Relaxed structures from a DFT study of randomly placed Mo atoms on Al sites in Mo3Al (Pm-3n); 12.0 per 100 lattice sites, or 48% of the Al sites

They can include metastable forms, forms that only their symmetry keeps from distorting, and reference structures, such as a clean host or a free molecule. Many lattices were held, and may come from another functional. Learned potentials proposed many of the starting structures, and made any amorphous part.

A periodic cell (25 Al and 167 Mo atoms), relaxed in PBEsol with the lattice free:
192
Lattice="-0.0008 -9.8943 -9.8953 0.0043 -9.8931 9.894 -14.8259 0.0027 -0.0037" pbc="T T T"
Al -4.937 -9.898 -9.884
Mo -7.412 -12.359 -7.405
Mo -13.601 -9.901 -7.423
Mo -11.108 -9.911 -7.403
Mo -8.644 -9.886 -7.405
Mo -6.189 -9.877 -7.424
Mo -3.714 -9.906 -7.42
Mo -1.223 -9.907 -7.409
Mo -12.354 -7.43 -7.438
Mo -2.469 -7.436 -7.408
Mo -9.885 -12.362 -6.189
Mo -4.929 -12.353 -6.18
Mo -0.006 -12.367 -6.179
Mo -14.818 -7.418 -6.187
Mo -9.877 -7.418 -6.185
Mo -4.956 -7.422 -6.188
Mo -12.346 -13.596 -4.963
Mo -2.466 -13.614 -4.972
Mo -2.485 -11.135 -4.967
Al -4.949 -9.879 -4.954
Mo -4.952 -14.825 -4.944
Mo -7.43 -13.601 -4.946
Mo -12.353 -11.124 -4.95
Mo -7.405 -11.123 -4.947
Al -9.874 -9.898 -4.932
Mo -0.002 -9.89 -4.928
Mo -7.408 -8.662 -4.94
Mo -2.478 -8.655 -4.929
Mo -12.342 -8.644 -4.936
Mo -12.346 -6.19 -4.935
Mo -7.413 -6.175 -4.921
Mo -2.483 -6.186 -4.934
Al -4.948 -4.963 -4.943
Al -9.876 -4.947 -4.94
Mo 0.001 -4.947 -4.93
Mo -14.808 -12.364 -3.715
Mo -9.868 -12.366 -3.717
Mo -4.973 -12.346 -3.708
Mo -9.865 -7.423 -3.706
Mo -4.95 -7.429 -3.717
Mo -0.016 -7.42 -3.701
Al -7.419 -17.302 -2.481
Mo -13.59 -14.829 -2.481
Mo -11.112 -14.833 -2.506
Mo -8.639 -14.828 -2.499
Mo -6.181 -14.83 -2.459
Mo -3.689 -14.839 -2.477
Mo -1.249 -14.833 -2.499
Al -12.333 -12.371 -2.494
Al -7.43 -12.355 -2.469
Mo -2.471 -12.35 -2.492
Mo -13.583 -9.902 -2.458
Mo -11.111 -9.897 -2.48
Mo -8.65 -9.885 -2.468
Mo -6.178 -9.895 -2.473
Mo -3.711 -9.872 -2.487
Mo -1.243 -9.869 -2.452
Mo -12.351 -7.433 -2.462
Al -7.404 -7.428 -2.478
Al -2.494 -7.395 -2.463
Mo -8.655 -4.961 -2.476
Mo -6.173 -4.957 -2.467
Mo -1.235 -4.951 -2.45
Mo -11.122 -4.945 -2.472
Mo -3.719 -4.938 -2.473
Mo -12.371 -2.462 -2.461
Al -2.477 -2.493 -2.459
Mo -13.579 -4.956 -2.448
Mo -14.807 -12.349 -1.255
Mo -14.814 -17.307 -1.243
Mo -9.874 -17.302 -1.227
Mo -4.95 -17.315 -1.24
Mo -9.886 -12.357 -1.245
Mo -4.956 -12.374 -1.247
Mo -9.862 -7.42 -1.225
Mo -4.957 -7.41 -1.226
Mo -0.008 -7.418 -1.232
Mo -9.869 -2.486 -1.246
Mo -4.949 -2.478 -1.233
Mo -0.013 -2.496 -1.235
Mo -12.349 -18.562 -0.024
Mo -7.411 -18.556 -0.015
Mo -2.477 -18.542 -0.001
Mo -12.34 -16.061 -0.021
Mo -7.399 -16.077 -0.014
Mo -2.473 -16.084 0.001
Mo -9.866 -14.823 -0.011
Al -4.941 -14.846 0
Mo -0.014 -14.83 -0.005
Mo -12.344 -13.612 -0.02
Mo -7.399 -13.596 -0.002
Mo -2.492 -13.593 0.001
Mo -12.339 -11.125 -0.025
Mo -7.436 -11.118 -0.003
Mo -2.458 -11.135 -0.004
Al -14.814 -9.878 0.002
Al -9.893 -9.882 -0.004
Mo -4.936 -9.891 -0.016
Mo -7.425 -8.656 -0.009
Mo -2.47 -8.652 -0.01
Mo -12.349 -8.649 0.011
Mo -12.349 -6.181 0.002
Mo -7.407 -6.181 -0.013
Mo -2.483 -6.183 -0.001
Al -9.886 -4.958 0.007
Al -0.008 -4.96 0.01
Al -4.932 -4.941 -0.012
Mo -12.357 -3.711 0.004
Mo -7.414 -3.704 0.01
Mo -2.471 -3.713 0.006
Mo -7.392 -1.257 0.012
Mo -12.358 -1.23 0.017
Mo -2.476 -1.245 0.01
Mo -9.875 -0.008 -0.002
Mo -0.016 -0.006 -0.005
Mo -9.872 -17.31 1.226
Mo -4.934 -17.313 1.236
Mo -0.001 -17.316 1.236
Mo -4.948 -12.36 1.224
Mo -9.871 -12.349 1.219
Mo 0 -12.346 1.245
Mo -14.81 -7.41 1.234
Mo -9.905 -7.414 1.231
Mo -4.939 -7.399 1.234
Mo -14.818 -2.495 1.235
Mo -9.892 -2.491 1.226
Mo -4.943 -2.494 1.238
Mo -7.41 -17.291 2.479
Mo -3.697 -14.854 2.479
Mo -13.588 -14.837 2.463
Mo -11.116 -14.847 2.484
Mo -8.65 -14.828 2.486
Mo -6.169 -14.838 2.463
Mo -1.227 -14.842 2.483
Mo -12.337 -12.359 2.453
Al -7.413 -12.369 2.461
Mo -2.484 -12.366 2.488
Mo -13.582 -9.875 2.456
Mo -11.118 -9.869 2.474
Mo -8.652 -9.9 2.464
Mo -6.162 -9.909 2.455
Mo -3.723 -9.873 2.469
Mo -1.234 -9.887 2.457
Al -12.36 -7.404 2.471
Mo -7.41 -7.442 2.471
Al -2.455 -7.41 2.45
Mo -11.111 -4.954 2.487
Mo -8.633 -4.958 2.478
Mo -13.585 -4.944 2.458
Mo -6.187 -4.947 2.455
Mo -3.717 -4.947 2.468
Mo -1.238 -4.947 2.458
Al -12.357 -2.483 2.48
Al -2.465 -2.48 2.456
Mo -14.813 -12.366 3.691
Mo -9.87 -12.371 3.711
Mo -4.964 -12.372 3.713
Mo -9.889 -7.421 3.698
Mo -4.935 -7.424 3.721
Mo 0 -7.408 3.711
Mo -12.341 -13.596 4.949
Mo -7.402 -13.614 4.932
Mo -12.337 -11.146 4.942
Mo -7.417 -11.124 4.927
Mo -14.809 -9.892 4.934
Al -9.885 -9.885 4.932
Mo -12.347 -8.653 4.926
Mo -2.463 -8.658 4.928
Mo -12.34 -6.183 4.933
Mo -7.424 -6.174 4.941
Mo -2.467 -6.174 4.92
Mo -14.805 -4.943 4.931
Al -9.89 -4.944 4.937
Mo -2.488 -13.606 4.955
Mo -2.462 -11.125 4.957
Mo -4.938 -9.906 4.958
Mo -7.42 -8.661 4.951
Mo -9.871 -12.365 6.191
Mo -4.933 -12.385 6.183
Mo -0.008 -12.367 6.181
Mo -14.806 -7.414 6.177
Mo -9.866 -7.413 6.171
Mo -4.96 -7.418 6.169
Mo -7.397 -12.371 7.4
Mo -13.588 -9.883 7.42
Mo -11.112 -9.893 7.399
Mo -8.641 -9.891 7.396
Mo -6.183 -9.888 7.436
Mo -3.705 -9.915 7.438
Mo -1.232 -9.917 7.408
Al -12.328 -7.408 7.398
Mo -2.474 -7.436 7.412

A periodic cell (25 Al and 167 Mo atoms), relaxed in PBEsol with the lattice free:
192
Lattice="4.9474 -9.8949 4.9488 14.8363 4.9417 -0.0059 -0.0054 4.9405 14.8374" pbc="T T T"
Mo 9.887 2.469 1.239
Mo 14.838 2.462 1.224
Mo 8.646 0.005 2.45
Mo 11.136 -0.019 2.445
Al 2.481 -2.477 2.485
Al 7.424 -2.475 2.469
Mo 1.236 -0.005 2.48
Mo 3.712 -0.006 2.464
Mo 6.182 -0.004 2.48
Mo 13.595 -0.028 2.493
Mo 16.081 0.006 2.473
Al 7.409 2.465 2.456
Mo 12.363 2.455 2.489
Mo 13.587 4.943 2.481
Mo 4.95 -2.49 3.703
Mo 9.892 -2.483 3.712
Mo 14.84 -2.46 3.703
Mo 4.94 2.474 3.696
Mo 9.883 2.461 3.705
Mo 14.846 2.461 3.693
Mo 7.425 -8.668 4.949
Mo 12.353 -6.186 4.944
Mo 9.877 -4.953 4.941
Al 4.939 -4.943 4.948
Al 14.827 -4.948 4.924
Mo 7.404 -3.714 4.928
Mo 12.369 -3.713 4.921
Mo 17.302 -3.715 4.92
Mo 7.423 -1.237 4.928
Mo 12.365 -1.249 4.917
Mo 17.317 -1.234 4.93
Mo 4.934 0.001 4.94
Mo 9.901 -0.005 4.939
Al 14.854 -0.005 4.935
Mo 2.458 1.227 4.934
Mo 7.425 1.225 4.939
Mo 7.408 3.705 4.917
Mo 12.368 3.705 4.949
Mo 9.888 4.937 4.927
Al 14.831 4.923 4.95
Mo 4.939 -9.874 4.951
Mo 7.413 -6.202 4.955
Mo 2.487 -3.709 4.953
Mo 2.46 -1.237 4.953
Mo 12.375 1.225 4.962
Mo 4.953 -7.417 6.174
Mo 9.887 -7.437 6.174
Mo 4.935 -2.481 6.185
Mo 9.895 -2.477 6.174
Mo 14.838 -2.475 6.186
Mo 4.946 2.476 6.197
Mo 9.917 2.475 6.17
Mo 14.833 2.45 6.176
Al 7.422 -7.431 7.417
Mo 6.179 -4.975 7.403
Mo 8.658 -4.957 7.418
Mo 11.125 -4.952 7.428
Mo 13.602 -4.964 7.381
Mo 3.713 -4.937 7.426
Mo 16.083 -4.947 7.388
Al 2.46 -2.476 7.408
Mo 7.399 -2.495 7.413
Mo 12.362 -2.481 7.421
Mo 17.33 -2.469 7.401
Mo 1.228 -0.001 7.411
Mo 3.725 -0.025 7.416
Mo 6.186 -0.011 7.409
Mo 8.646 -0.018 7.423
Mo 11.128 -0.001 7.44
Mo 13.606 -0.008 7.395
Mo 16.073 0 7.393
Mo 2.468 2.448 7.411
Mo 7.437 2.483 7.407
Al 12.379 2.469 7.425
Mo 11.11 4.932 7.427
Mo 13.596 4.937 7.414
Mo 8.665 4.965 7.43
Mo 9.875 -2.483 8.64
Mo 14.85 -2.471 8.65
Mo 4.952 2.467 8.648
Mo 14.84 2.47 8.647
Mo 14.812 7.408 8.64
Mo 4.963 -7.434 8.663
Mo 4.934 -2.485 8.664
Mo 9.899 2.456 8.657
Mo 7.429 -6.187 9.873
Al 4.956 -4.963 9.886
Al 9.89 -4.95 9.889
Mo 7.412 -3.716 9.906
Mo 12.369 -3.712 9.902
Mo 17.311 -3.711 9.886
Mo 7.43 -1.251 9.895
Mo 2.443 -1.237 9.873
Mo 12.366 -1.244 9.905
Mo 17.314 -1.247 9.893
Mo 4.946 -0.011 9.894
Al 9.894 -0.017 9.908
Mo 14.84 0.011 9.891
Mo 2.461 1.228 9.901
Mo 7.43 1.241 9.907
Mo 12.356 1.224 9.885
Mo 17.321 1.228 9.869
Mo 2.464 3.705 9.883
Mo 7.412 3.705 9.89
Mo 12.386 3.705 9.891
Mo 9.899 4.941 9.913
Al 14.834 4.949 9.876
Mo 12.369 6.181 9.9
Mo 4.939 -7.43 11.129
Mo 4.944 -2.493 11.148
Mo 9.907 -2.492 11.13
Mo 14.823 -2.481 11.111
Mo 4.929 2.471 11.119
Mo 9.902 2.462 11.127
Mo 14.82 2.48 11.127
Mo 14.83 7.421 11.124
Mo 11.131 -4.93 12.346
Mo 13.597 4.919 12.349
Mo 6.18 -4.971 12.372
Mo 8.648 -4.959 12.353
Mo 7.43 -2.483 12.375
Al 12.366 -2.458 12.382
Mo 17.289 -2.502 12.36
Mo 3.717 0.008 12.383
Mo 6.177 -0.009 12.382
Mo 8.645 -0.003 12.375
Mo 11.13 0.001 12.36
Mo 13.611 0.002 12.374
Mo 16.076 -0.003 12.374
Mo 18.531 -0.013 12.353
Al 12.356 2.448 12.366
Al 2.464 2.477 12.367
Mo 7.417 2.479 12.374
Mo 17.296 2.48 12.355
Mo 3.706 4.943 12.377
Mo 11.133 4.919 12.388
Mo 6.171 4.962 12.356
Mo 8.644 4.967 12.377
Mo 16.062 4.964 12.361
Mo 12.361 7.414 12.356
Mo 4.932 -2.489 13.595
Mo 9.903 -2.46 13.605
Mo 14.835 -2.46 13.612
Mo 14.817 2.448 13.601
Mo 4.935 2.466 13.611
Mo 9.903 2.475 13.594
Mo 9.889 7.405 13.594
Mo 14.828 7.414 13.622
Al 4.932 -4.962 14.834
Mo 9.88 -4.936 14.828
Mo 7.398 -3.719 14.845
Mo 12.359 -3.731 14.84
Mo 7.443 -1.251 14.85
Mo 12.357 -1.24 14.842
Mo 17.295 -1.249 14.83
Al 9.908 0.011 14.825
Mo 2.467 1.228 14.84
Mo 7.425 1.229 14.847
Mo 12.364 1.227 14.841
Mo 17.301 1.237 14.848
Mo 2.466 3.704 14.848
Mo 7.425 3.699 14.844
Mo 12.362 3.699 14.845
Mo 17.301 3.709 14.848
Mo 4.956 4.933 14.834
Al 9.881 4.936 14.839
Mo 14.815 4.915 14.836
Mo 7.408 6.182 14.822
Mo 12.344 6.187 14.834
Mo 12.339 8.634 14.838
Mo 4.961 -0.023 14.86
Al 14.826 -0.007 14.854
Mo 4.939 -2.505 16.078
Mo 9.871 -2.459 16.081
Mo 14.832 -2.465 16.084
Mo 14.836 2.445 16.074
Mo 4.949 2.47 16.075
Mo 9.879 2.459 16.07
Mo 6.177 -4.961 17.312
Al 7.404 -2.482 17.322
Al 12.358 -2.463 17.303
Mo 3.701 -0.004 17.31
Mo 6.187 -0.017 17.335
Mo 8.643 -0.007 17.287
Mo 11.12 -0.01 17.295
Mo 13.59 -0.019 17.32
Mo 16.074 0.004 17.324
Mo 18.537 0 17.293
Al 12.359 2.444 17.291
Al 17.299 2.473 17.308
Mo 4.932 -2.458 18.547
Mo 9.884 -2.475 18.546

A periodic cell (25 Al and 167 Mo atoms), relaxed in PBEsol with the lattice free:
192
Lattice="0.0008 -9.8955 -9.8923 0.0037 -9.8917 9.8885 -14.8332 -4.9434 -0.0031" pbc="T T T"
Mo -9.878 -12.359 -8.66
Mo -4.952 -12.367 -8.654
Mo -13.602 -14.831 -7.437
Mo -11.131 -14.842 -7.41
Mo -8.645 -14.84 -7.412
Al -12.351 -12.375 -7.419
Al -7.42 -12.365 -7.43
Mo -2.475 -12.365 -7.417
Mo -6.185 -9.894 -7.42
Mo -3.702 -9.893 -7.423
Mo -1.244 -9.888 -7.43
Mo -14.826 -17.302 -6.188
Mo -9.877 -12.378 -6.199
Mo -4.969 -12.37 -6.186
Mo -14.828 -12.348 -6.19
Mo -12.371 -18.548 -4.956
Mo -14.819 -14.825 -4.956
Mo -4.962 -14.844 -4.953
Mo -12.337 -13.587 -4.953
Mo -12.382 -11.132 -4.959
Mo -9.896 -9.918 -4.953
Al -4.95 -9.884 -4.952
Mo -2.477 -8.658 -4.951
Mo -12.349 -16.083 -4.944
Mo -7.446 -16.079 -4.949
Al -9.899 -14.839 -4.941
Mo -7.449 -13.597 -4.946
Mo -2.462 -13.618 -4.935
Mo -7.402 -11.132 -4.949
Mo -2.488 -11.125 -4.936
Mo -7.417 -8.657 -4.944
Mo -2.458 -6.181 -4.947
Mo -9.903 -17.308 -3.707
Mo -4.928 -17.329 -3.716
Mo -9.901 -12.371 -3.699
Mo -4.929 -12.364 -3.712
Mo -0.005 -12.359 -3.72
Mo -14.826 -12.348 -3.711
Mo -9.915 -7.421 -3.719
Mo -4.919 -7.408 -3.709
Mo -13.594 -19.792 -2.483
Mo -11.119 -19.77 -2.483
Mo -8.65 -19.796 -2.48
Al -12.375 -17.3 -2.488
Mo -7.417 -17.323 -2.476
Mo -2.457 -17.312 -2.476
Mo -6.177 -14.853 -2.471
Mo -13.607 -14.814 -2.475
Mo -11.141 -14.832 -2.477
Mo -8.639 -14.844 -2.473
Mo -3.717 -14.831 -2.464
Mo -1.225 -14.829 -2.475
Al -12.362 -12.359 -2.477
Mo -7.411 -12.364 -2.476
Al -2.467 -12.365 -2.464
Mo -13.591 -9.901 -2.48
Mo -11.115 -9.896 -2.472
Mo -8.648 -9.89 -2.472
Mo -6.188 -9.868 -2.475
Mo -3.702 -9.901 -2.472
Mo -1.223 -9.895 -2.466
Al -12.381 -7.426 -2.468
Mo -7.427 -7.403 -2.479
Mo -2.458 -7.419 -2.473
Mo -6.179 -4.944 -2.493
Mo -3.7 -4.938 -2.488
Mo -1.235 -4.935 -2.469
Mo -9.9 -12.369 -1.253
Mo -14.82 -22.259 -1.235
Mo -14.825 -17.301 -1.234
Mo -9.91 -17.309 -1.247
Mo -4.933 -17.323 -1.243
Mo -14.82 -12.354 -1.246
Mo -4.941 -12.362 -1.239
Mo -9.905 -7.43 -1.238
Mo -4.925 -7.423 -1.239
Mo -0.006 -2.478 -1.245
Mo -12.348 -23.495 -0.008
Mo -12.347 -21.022 0.003
Mo -7.388 -21.038 -0.02
Mo -14.825 -19.786 0.004
Mo -9.872 -19.771 -0.007
Al -4.946 -19.793 -0.005
Mo -12.368 -18.541 -0.014
Mo -7.401 -18.547 -0.001
Mo -2.491 -18.542 0.001
Mo -12.355 -16.084 -0.018
Mo -7.444 -16.074 -0.003
Mo -2.467 -16.072 0.005
Mo -14.825 -14.815 0.018
Al -9.898 -14.834 -0.02
Mo -4.959 -14.841 0.016
Mo -12.339 -13.587 0.004
Mo -7.443 -13.594 0.002
Mo -2.466 -13.611 0.004
Mo -12.375 -11.14 0.004
Mo -7.399 -11.134 0.003
Mo -2.488 -11.13 0.003
Al -14.817 -9.883 -0.013
Mo -9.895 -9.909 0.002
Al -4.946 -9.897 0.003
Mo -2.479 -8.656 0.007
Mo -12.372 -8.639 -0.006
Mo -7.402 -8.648 -0.005
Mo -12.346 -6.18 0.001
Mo -7.427 -6.175 0.002
Mo -2.439 -6.189 0
Mo -9.888 -4.943 0.018
Mo -4.927 -4.943 -0.017
Mo -7.427 -3.716 -0.015
Mo -2.448 -3.707 -0.023
Mo -2.494 -1.244 -0.019
Mo -14.824 -22.27 1.225
Mo -9.87 -17.299 1.243
Mo -4.954 -17.321 1.229
Mo -9.871 -12.367 1.248
Mo -4.955 -12.362 1.243
Mo -0.02 -12.356 1.238
Mo -14.829 -12.346 1.241
Mo -14.824 -7.431 1.243
Mo -9.887 -7.439 1.227
Mo -4.954 -7.421 1.226
Mo -13.586 -19.799 2.489
Mo -11.12 -19.791 2.461
Mo -8.652 -19.781 2.462
Mo -12.361 -17.313 2.464
Al -7.403 -17.313 2.471
Mo -2.471 -17.299 2.47
Mo -13.583 -14.819 2.491
Mo -11.127 -14.83 2.452
Mo -8.651 -14.841 2.451
Mo -6.186 -14.843 2.494
Mo -3.713 -14.821 2.478
Mo -1.238 -14.809 2.477
Al -12.349 -12.356 2.465
Al -7.403 -12.368 2.479
Al -2.488 -12.367 2.481
Mo -13.576 -9.893 2.455
Mo -11.116 -9.89 2.477
Mo -8.65 -9.897 2.472
Mo -6.184 -9.887 2.478
Mo -3.714 -9.918 2.47
Mo -1.24 -9.926 2.482
Al -12.349 -7.412 2.47
Al -7.415 -7.419 2.471
Mo -2.474 -7.441 2.482
Mo -3.702 -4.952 2.463
Mo -6.177 -4.948 2.45
Mo -1.254 -4.95 2.453
Mo -9.871 -17.322 3.708
Mo -4.955 -17.297 3.72
Mo -14.824 -12.385 3.7
Mo -9.875 -12.355 3.709
Mo -4.945 -12.373 3.71
Mo -0.011 -12.363 3.699
Mo -9.878 -7.406 3.699
Mo -4.954 -7.431 3.716
Mo -12.363 -18.535 4.949
Mo -12.361 -16.083 4.943
Mo -7.415 -16.073 4.937
Mo -9.889 -14.837 4.927
Al -4.932 -14.83 4.941
Mo -12.355 -13.589 4.929
Mo -7.412 -13.602 4.947
Mo -2.465 -13.604 4.949
Mo -12.339 -11.126 4.937
Mo -2.476 -11.134 4.946
Mo -14.822 -9.902 4.923
Mo -9.873 -9.867 4.94
Al -4.93 -9.913 4.943
Al -0.003 -9.907 4.948
Mo -7.396 -8.661 4.935
Mo -2.473 -8.657 4.94
Mo -2.463 -6.168 4.944
Al -0.004 -14.82 4.957
Mo -7.402 -11.137 4.951
Mo -14.819 -17.304 6.173
Mo -14.825 -12.384 6.18
Mo -9.877 -12.363 6.173
Mo -4.936 -12.373 6.176
Mo -13.583 -14.833 7.399
Mo -11.109 -14.846 7.419
Mo -8.662 -14.826 7.418
Al -12.35 -12.365 7.41
Al -7.396 -12.364 7.41
Al -2.466 -12.37 7.394
Mo -6.175 -9.897 7.41
Mo -3.699 -9.906 7.42
Mo -1.235 -9.914 7.404
Mo -9.879 -12.351 8.648
Mo -4.927 -12.363 8.645
Mo -0.008 -9.909 9.871
